Relaxed surfaces of MgScLiTe3 (P-31m)

Miller indices refer to the conventional cell with roughly a = 7.2 Å, c = 6.8 Å. A slab's termination, or an adsorbate's site, needn't be the most stable one. Unless it was free, the lattice is the bulk crystal's, which may come from another functional.

A (2-1-11) slab (16 Li, 16 Mg, 16 Sc and 48 Te atoms), relaxed in r2SCAN+rVV10:
96
Lattice="9.9375 0 0 -4.2704 19.4109 0 0 0 27.6366" pbc="T T F"
Li 7.383 4.76 8.011
Li 2.521 11.156 7.99
Te 0 0.021 8.178
Te 2.835 3.084 8.566
Te 5.367 6.356 8.616
Te -1.981 9.55 8.609
Te 0.564 12.833 8.616
Te 3.197 16.002 8.558
Te 4.847 12.076 9.14
Te 7.052 2.321 9.209
Mg 2.539 5.877 9.16
Sc -2.185 12.25 9.237
Te -2.53 15.181 9.243
Mg 0.419 15.703 9.22
Sc 3.076 18.788 9.192
Sc 0.08 2.717 9.257
Te -0.306 5.568 9.288
Te 2.337 8.777 9.258
Sc 5.24 9.155 9.291
Te 0.196 18.656 9.28
Mg -2.416 17.898 9.415
Mg 4.918 4.036 10.379
Li 7.593 7.224 10.439
Li 0.22 10.39 10.391
Mg 2.715 13.76 10.397
Li 2.708 1.293 10.629
Li 4.961 16.462 10.601
Te 0.379 2.414 12.019
Te 2.884 5.667 12.003
Te -1.856 12.118 12.022
Te 0.744 15.379 12.032
Te 3.396 18.554 11.971
Te 5.499 8.876 12.062
Mg 5.125 11.764 12.057
Mg 7.37 2.165 12.163
Sc -0.029 5.366 12.236
Sc 2.548 8.566 12.167
Sc -2.161 15.048 12.173
Sc 0.451 18.298 12.244
Te -2.484 17.975 12.304
Te 7.032 5.03 12.486
Te -0.329 8.248 12.453
Te 2.27 11.469 12.49
Te 4.524 1.781 12.555
Te 4.89 14.601 12.559
Mg 9.687 0.202 13.81
Li 2.435 3.5 13.824
Li 4.901 6.58 13.813
Mg 7.588 9.878 13.827
Li 0.256 13.166 13.814
Li 2.811 16.325 13.823
Te 2.812 8.299 15.081
Te -1.824 14.889 15.077
Te 0.796 18.021 15.146
Te 7.665 1.831 15.184
Te 0.304 5.05 15.15
Te 5.551 11.515 15.333
Sc 7.365 4.714 15.401
Sc 2.616 11.193 15.392
Sc 4.789 1.514 15.469
Mg -0.033 7.914 15.473
Sc 5.227 14.443 15.464
Te 1.838 1.204 15.575
Te 4.453 4.412 15.634
Te 6.958 7.666 15.618
Te 2.323 14.111 15.605
Te 4.923 17.373 15.614
Mg -2.058 17.727 15.58
Te -0.33 10.936 15.666
Li 4.629 8.787 17.008
Li -1.894 13.029 17.036
Li -0.256 2.856 17.197
Mg 0.352 15.731 17.239
Li 2.847 19.1 17.246
Mg 2.418 6.044 17.257
Mg 5.482 11.593 18.222
Sc 2.097 0.925 18.346
Te 7.643 4.512 18.349
Te 4.999 1.302 18.379
Sc 7.257 7.363 18.38
Te 0.285 7.758 18.428
Sc -0.01 10.702 18.444
Te 2.871 10.835 18.357
Mg 2.647 13.787 18.416
Te 5.597 14.31 18.394
Sc 5.252 17.241 18.4
Mg 4.797 4.202 18.477
Te -1.781 17.414 18.496
Te 9.318 0.53 19.028
Te 1.97 3.724 19.021
Te 2.502 16.658 19.02
Te 4.502 6.996 19.071
Te -0.13 13.488 19.078
Te 7.337 10.058 19.459
Li -0.046 5.32 19.626
Li 0.546 18.335 19.647

A (2-1-12) slab (10 Li, 10 Mg, 10 Sc and 30 Te atoms), relaxed in r2SCAN+rVV10:
60
Lattice="9.9375 0 0 0 12.4528 0 0 0 25.6569" pbc="T T F"
Te 0.066 0 7.421
Te 0.101 4.099 7.457
Te 0.101 8.353 7.457
Te 4.164 0 7.917
Sc 2.065 2.098 8.035
Li 7.004 4.169 8.023
Mg 1.993 6.226 7.977
Li 7.004 8.283 8.023
Sc 2.065 10.354 8.035
Te 4.141 4.154 8.083
Te 4.141 8.299 8.083
Mg 7.054 0 8.213
Te 7.451 6.226 9.898
Te 7.435 2.128 9.96
Te 7.435 10.325 9.96
Li 4.511 2.175 10.249
Mg 4.467 6.226 10.167
Li 4.511 10.277 10.249
Mg 9.536 0 10.328
Sc 9.527 4.183 10.3
Sc 9.527 8.27 10.3
Te 1.613 2.096 10.808
Te 1.579 6.226 10.835
Te 1.613 10.357 10.808
Te 4.852 0 12.412
Te 4.831 4.145 12.451
Te 4.831 8.308 12.451
Mg 1.902 0 12.828
Sc 6.871 2.09 12.828
Li 1.902 4.183 12.828
Mg 6.871 6.226 12.828
Li 1.902 8.27 12.828
Sc 6.871 10.363 12.828
Te 8.89 0 13.245
Te 8.911 4.145 13.205
Te 8.911 8.308 13.205
Te 2.192 2.096 14.849
Te 2.226 6.226 14.822
Te 2.192 10.357 14.849
Mg 4.206 0 15.329
Li 9.231 2.175 15.408
Sc 4.215 4.183 15.357
Sc 4.215 8.27 15.357
Li 9.231 10.277 15.408
Mg 9.275 6.226 15.49
Te 6.307 2.128 15.696
Te 6.307 10.325 15.696
Te 6.291 6.226 15.759
Mg 6.688 0 17.443
Sc 1.74 2.098 17.622
Li 6.738 4.169 17.634
Te 9.602 4.154 17.574
Li 6.738 8.283 17.634
Te 9.602 8.299 17.574
Sc 1.74 10.354 17.622
Te 9.578 0 17.74
Mg 1.812 6.226 17.68
Te 3.739 0 18.236
Te 3.704 4.099 18.2
Te 3.704 8.353 18.2

A (10-11) slab (12 Li, 12 Mg, 12 Sc and 36 Te atoms), relaxed in r2SCAN+rVV10:
72
Lattice="9.9375 0 0 4.736 13.4055 0 0 0 28.7318" pbc="T T F"
Te 5.174 4.599 7.846
Te 12.507 11.143 7.795
Mg 14.47 12.92 7.942
Li 2.309 4.798 8.365
Te 9.442 4.856 8.373
Te 6.831 11.628 8.387
Li 9.654 11.628 8.382
Sc 7.215 3.204 9.063
Sc 4.64 9.603 9.198
Te 5.334 0.845 9.271
Te 2.653 7.512 9.297
Mg 9.56 7.234 9.81
Mg 2.427 0.708 9.946
Te 9.313 1.194 10.011
Te 6.737 7.884 9.988
Sc 4.738 5.746 10.37
Sc 11.998 12.428 10.481
Te 2.699 3.57 10.905
Te 9.998 10.294 10.862
Li 9.772 3.942 11.071
Li 7.098 10.462 11.268
Te 6.796 4.028 11.705
Te 4.153 10.703 11.716
Mg 4.783 1.854 12.02
Mg 12.056 8.496 12.012
Te 10.024 6.451 12.516
Te 7.433 13.133 12.544
Li 7.059 6.729 12.775
Li 14.431 13.381 12.84
Te 6.792 0.053 13.165
Te 4.179 6.736 13.156
Sc 2.173 4.664 13.541
Sc 9.508 11.335 13.547
Te 10.041 2.616 13.986
Te 7.433 9.321 13.996
Mg 7.123 2.816 14.369
Mg 4.484 9.4 14.362
Te 4.174 2.895 14.736
Te 11.503 9.6 14.746
Sc 2.099 0.881 15.185
Sc 9.434 7.552 15.19
Te 7.429 5.479 15.575
Te 4.815 12.163 15.567
Li 11.849 12.24 15.892
Li 4.548 5.486 15.957
Te 11.521 5.765 16.215
Te 8.91 12.488 16.188
Mg 9.489 3.72 16.72
Mg 6.824 10.362 16.712
Te 7.454 1.513 17.016
Te 4.811 8.187 17.027
Li 4.509 1.754 17.464
Li 11.772 8.274 17.661
Te 8.908 8.646 17.827
Te 1.609 1.921 17.87
Sc 14.282 13.193 18.251
Sc 6.869 6.469 18.362
Te 4.87 4.332 18.744
Te 12.232 11.022 18.72
Mg 9.18 11.508 18.786
Mg 2.047 4.981 18.922
Te 8.954 4.704 19.435
Sc 6.967 2.613 19.534
Te 6.273 11.371 19.461
Sc 4.392 9.012 19.668
Li 1.953 0.587 20.35
Te 4.777 0.588 20.345
Li 9.298 7.418 20.367
Te 12.102 7.36 20.359
Mg 11.81 12.701 20.789
Te 9.038 1.073 20.937
Te 6.434 7.617 20.885

A (11-20) slab (6 Li, 6 Mg, 6 Sc and 18 Te atoms), relaxed in r2SCAN+rVV10:
36
Lattice="6.8603 0 0 0 12.4528 0 0 0 24.5044" pbc="T T F"
Te 1.724 2.069 7.45
Te 1.603 6.226 7.436
Te 1.724 10.384 7.45
Li 3.37 4.143 8.69
Li 3.37 8.31 8.69
Mg 0.187 0 8.763
Mg 3.258 0 8.771
Sc 0.244 4.144 8.756
Sc 0.244 8.308 8.756
Te 5.206 2.083 9.749
Te 5.179 6.226 9.726
Te 5.206 10.37 9.749
Te 1.742 4.134 11.144
Te 1.742 8.319 11.144
Te 1.739 0 11.228
Sc 0 2.06 12.252
Li 3.43 2.091 12.252
Mg 0 6.226 12.252
Mg 3.43 6.226 12.252
Sc 0 10.393 12.252
Li 3.43 10.362 12.252
Te 5.122 0 13.276
Te 5.118 4.134 13.361
Te 5.118 8.319 13.361
Te 1.655 2.083 14.755
Te 1.681 6.226 14.778
Te 1.655 10.37 14.755
Mg 3.603 0 15.733
Mg 6.674 0 15.741
Sc 6.617 4.144 15.749
Sc 6.617 8.308 15.749
Li 3.49 4.143 15.814
Li 3.49 8.31 15.814
Te 5.136 2.069 17.055
Te 5.258 6.226 17.068
Te 5.136 10.384 17.055

A (10-10) slab (4 Li, 4 Mg, 4 Sc and 12 Te atoms), relaxed in r2SCAN+rVV10 with the first 8 atoms held:
24
Lattice="6.8603 0 0 0 7.1896 0 0 0 25.2773" pbc="T T F"
Sc 0 0 11.601
Li 3.43 0 11.601
Te 5.16 2.387 11.585
Te 1.7 4.802 11.585
Te 1.7 1.18 13.676
Mg 0 3.595 13.676
Mg 3.43 3.595 13.676
Te 5.16 6.01 13.676
Te 5.213 2.139 7.205
Te 1.647 5.05 7.205
Mg 0 0 7.88
Mg 3.43 0 7.859
Li 3.43 3.595 9.159
Sc 0 3.595 9.337
Te 1.74 1.334 9.655
Te 5.121 5.856 9.655
Te 5.07 2.292 15.704
Te 1.791 4.898 15.704
Sc 0 0 15.872
Li 3.43 0 16.27
Sc 0 3.595 17.376
Li 3.43 3.595 17.542
Te 1.544 1.393 17.996
Te 5.317 5.797 17.996

A (2-1-13) slab (24 Li, 24 Mg, 24 Sc and 72 Te atoms), relaxed in r2SCAN+rVV10:
144
Lattice="14.2175 0 0 3.3103 22.3902 0 0 0 26.4768" pbc="T T F"
Te 13.57 13.54 7.139
Te 4.624 2.249 7.394
Li 14.395 4.671 7.613
Te 2.612 5.849 7.649
Te 14.941 9.681 7.583
Te 11.385 17.002 7.585
Li 7.107 19.648 7.615
Te 9.535 20.842 7.652
Mg 11.247 12.406 7.869
Mg 3.165 8.528 8.523
Mg 11.994 19.636 8.525
Sc 6.936 1.091 8.56
Sc 5.132 4.78 8.558
Sc 15.744 12.217 8.564
Sc 13.873 16.072 8.565
Te 7.931 3.869 8.911
Te 2.453 15.043 8.896
Te 9.651 0.041 9.023
Te 5.96 7.573 9.025
Te 4.199 11.273 9.08
Te 14.795 18.75 9.078
Te 12.958 6.322 9.397
Te 7.51 17.502 9.401
Te 0.592 2.643 9.467
Te 11.222 10.119 9.46
Te 9.437 13.798 9.46
Te 5.763 21.229 9.467
Li 12.104 1.218 9.617
Li 8.371 8.75 9.633
Li 6.627 12.434 9.65
Li 3.014 19.972 9.637
Mg 3.29 1.601 9.829
Mg 10.318 5.03 9.78
Mg 4.847 16.213 9.791
Sc 13.913 9.06 10.14
Sc 10.254 16.576 10.141
Sc 1.499 5.336 10.316
Sc 8.441 20.274 10.32
Mg 11.986 12.768 10.741
Te 5.92 0.591 11.138
Te 4.115 4.297 11.138
Mg 4.933 9.319 11.143
Te 14.675 11.788 11.145
Te 12.875 15.487 11.145
Mg 13.72 20.546 11.135
Li 8.734 1.714 11.18
Li 6.744 5.815 11.17
Te 2.229 8.027 11.196
Li 3.22 13.099 11.202
Li 15.602 16.854 11.208
Te 11.016 19.204 11.194
Te 7.645 10.649 11.539
Te 16.418 21.851 11.535
Te 11.296 3.126 11.557
Te 9.436 6.988 11.55
Te 5.861 14.326 11.564
Te 3.974 18.156 11.574
Sc 14.012 2.199 12.208
Sc 4.921 20.864 12.211
Mg 12.218 5.914 12.258
Sc 10.337 9.687 12.256
Sc 8.538 13.374 12.261
Mg 6.718 17.161 12.269
Te 12.914 8.619 12.987
Te 9.295 16.056 12.987
Te 2.302 1.124 13.083
Mg 4.875 2.372 13.144
Te 14.774 4.864 13.079
Te 7.487 19.828 13.08
Te 7.648 3.726 13.171
Li 15.522 9.861 13.223
Li 11.876 17.344 13.223
Li 3.173 6.172 13.254
Te 11.047 12.306 13.306
Mg 13.819 13.661 13.333
Li 10.129 21.079 13.254
Te 3.921 11.169 13.397
Te 16.393 14.909 13.394
Te 14.518 18.595 13.397
Te 5.781 7.413 13.49
Te 12.71 22.367 13.49
Sc 10.156 2.659 14.216
Sc 8.358 6.346 14.221
Mg 6.477 10.119 14.218
Mg 15.287 21.262 14.208
Sc 4.683 13.834 14.269
Sc 2.866 17.559 14.266
Te 12.834 1.707 14.913
Te 11.05 5.384 14.938
Te 9.259 9.045 14.927
Te 7.398 12.907 14.92
Te 5.588 16.572 14.941
Te 3.814 20.267 14.903
Te 5.82 0.546 15.332
Li 1.257 2.933 15.275
Te 4.019 4.245 15.331
Mg 13.762 6.714 15.334
Te 2.248 8.006 15.281
Li 11.951 10.218 15.307
Te 14.58 11.736 15.338
Li 9.96 14.319 15.297
Te 12.775 15.442 15.339
Mg 8.285 17.877 15.341
Te 10.989 19.219 15.283
Li 6.403 21.569 15.269
Mg 6.709 3.264 15.735
Sc 2.979 10.697 16.16
Sc 13.564 18.149 16.157
Sc 4.782 6.973 16.336
Sc 11.751 21.847 16.336
Mg 15.405 14.432 16.648
Mg 8.377 11.003 16.696
Mg 17.158 22.21 16.685
Li 12.068 3.599 16.827
Li 10.323 7.283 16.844
Li 4.774 18.451 16.84
Li 6.591 14.815 16.86
Te 9.258 2.235 17.017
Te 7.473 5.914 17.017
Te 3.885 13.39 17.01
Te 16.242 17.194 17.01
Te 5.736 9.711 17.08
Te 14.495 20.921 17.075
Te 14.496 4.76 17.397
Te 7.21 19.673 17.399
Te 12.735 8.46 17.452
Te 9.044 15.991 17.453
Te 2.024 0.99 17.58
Te 10.764 12.163 17.566
Sc 2.951 3.816 17.913
Sc 13.563 11.253 17.919
Sc 11.758 14.942 17.917
Sc 8.132 22.351 17.912
Mg 1.312 7.505 17.954
Mg 10.011 18.787 17.952
Mg 7.448 3.626 18.608
Te 1.865 10.184 18.828
Te 12.47 17.581 18.825
Te 3.754 6.352 18.894
Li 4.3 11.362 18.863
Li 14.898 18.775 18.861
Te 10.62 21.421 18.892
Te 14.071 13.784 19.083
Te 5.125 2.493 19.338

A (21-30) slab (10 Li, 10 Mg, 10 Sc and 30 Te atoms), relaxed in r2SCAN+rVV10 with the first 20 atoms held:
60
Lattice="6.8603 0 0 0 19.022 0 0 0 27.4393" pbc="T T F"
Te 5.16 4.968 12.175
Te 1.7 11.305 12.157
Sc 0 17.663 12.163
Li 3.43 17.663 12.163
Te 5.16 0.902 12.929
Mg 0 13.587 12.947
Mg 3.43 13.587 12.947
Te 1.7 7.25 12.965
Te 1.7 3.184 13.72
Sc 0 9.511 13.732
Li 3.43 9.511 13.732
Te 5.16 15.869 13.738
Sc 0 5.435 14.516
Li 3.43 5.435 14.516
Te 5.16 11.762 14.528
Te 1.7 18.099 14.51
Mg 0 1.359 15.3
Mg 3.43 1.359 15.3
Te 5.16 7.696 15.283
Te 1.7 14.043 15.318
Te 1.687 16.976 7.413
Te 1.593 12.692 8.122
Te 5.197 2.044 8.701
Mg 0.014 18.845 8.65
Mg 3.443 18.849 8.688
Te 1.705 8.599 8.929
Li 3.367 14.794 9.06
Sc 0.261 14.938 9.109
Te 1.646 4.58 9.658
Li 3.361 10.821 9.805
Sc 0.222 10.851 9.824
Te 5.159 16.949 9.855
Te 5.196 13.057 10.434
Mg 0.128 6.81 10.622
Mg 3.235 6.785 10.628
Te 1.725 0.512 10.784
Sc 6.825 2.794 11.157
Li 3.414 2.866 11.176
Te 5.187 9.034 11.25
Te 1.763 15.402 11.419
Te 5.114 3.665 16.043
Te 1.699 10.01 16.178
Sc 0.027 16.236 16.219
Li 3.407 16.142 16.369
Sc 6.683 12.209 16.829
Te 5.098 18.54 16.784
Li 3.541 12.24 16.868
Te 1.642 5.978 17.019
Mg 3.623 8.202 17.617
Mg 6.71 8.187 17.638
Te 1.772 2.078 17.659
Te 5.279 14.433 17.74
Sc 6.593 4.163 18.38
Li 3.497 4.298 18.377
Te 5.203 10.431 18.548
Te 1.579 16.989 18.638
Sc 0.025 0.245 18.779
Li 3.428 0.19 18.902
Te 5.131 6.383 19.344
Te 5.331 2.186 20.047

A (10-12) slab (8 Li, 8 Mg, 8 Sc and 24 Te atoms), relaxed in r2SCAN+rVV10:
48
Lattice="7.1896 0 0 0 14.2175 0 0 0 26.8909" pbc="T T F"
Te 4.602 2.764 7.32
Te 2.768 7.884 8.081
Li 7.164 12.559 8.091
Sc 3.844 5.266 8.33
Te 1.097 0.778 8.388
Mg 6.868 3.201 8.996
Mg 3.546 10.267 9.248
Te 4.725 12.99 9.268
Te 6.172 6.013 9.541
Sc 3.533 1.518 9.71
Li 0.591 8.279 9.787
Te 1.099 11.21 10.308
Te 2.335 4.147 10.408
Sc 7.168 13.965 10.875
Li 3.661 6.884 10.96
Te 5.873 2.252 11.475
Te 4.837 9.406 11.547
Mg 3.634 12.114 11.886
Mg 7.137 4.915 12.015
Te 2.39 0.501 12.32
Te 1.23 7.606 12.509
Li 3.522 3.171 12.919
Sc 0.038 10.256 12.898
Te 6.036 12.897 13.358
Te 4.749 5.798 13.533
Li 0.073 1.306 13.972
Sc 3.557 8.439 13.993
Te 2.365 11.089 14.382
Te 1.205 3.977 14.571
Mg 3.648 13.78 14.876
Mg 7.15 6.581 15.005
Te 5.947 9.289 15.344
Te 4.912 2.226 15.416
Li 7.123 11.811 15.931
Sc 3.616 4.73 16.016
Te 1.26 0.33 16.483
Te 2.496 7.485 16.583
Li 3.004 10.416 17.104
Sc 0.062 2.959 17.181
Te 4.612 12.682 17.35
Te 6.059 5.705 17.623
Mg 0.049 8.428 17.643
Mg 3.916 1.277 17.895
Te 2.498 3.699 18.503
Sc 6.94 13.429 18.561
Li 3.62 6.136 18.799
Te 0.826 10.811 18.81
Te 6.183 1.713 19.571
